Relaxed surfaces of TbScSe2 (R-3m)

Miller indices refer to the conventional cell with roughly a = 3.9 Å, c = 19.2 Å. A slab's termination, or an adsorbate's site, needn't be the most stable one. Unless it was free, the lattice is the bulk crystal's, which may come from another functional.

A (10-14) slab (6 Sc, 12 Se and 6 Tb atoms), relaxed in r2SCAN:
24
Lattice="3.9645 0 0 0 7.9545 0 0 0 29.5431" pbc="T T F"
Se 0 4.096 7.448
Se 0 7.888 7.6
Tb 1.982 2.037 7.954
Sc 1.982 5.955 8.007
Tb 0 3.999 10.426
Sc 0 0.028 10.452
Se 1.982 6.081 10.584
Se 1.982 1.92 10.687
Se 0 0.095 13.288
Sc 1.982 1.964 13.36
Se 0 3.894 13.405
Tb 1.982 5.992 13.379
Se 1.982 2.084 16.138
Sc 0 4.015 16.183
Tb 0 7.941 16.164
Se 1.982 5.884 16.255
Se 0 4.059 18.856
Se 0 7.852 18.959
Tb 1.982 1.979 19.117
Sc 1.982 5.95 19.091
Sc 0 0.024 21.536
Tb 0 3.941 21.589
Se 1.982 6.045 21.943
Se 1.982 1.883 22.095
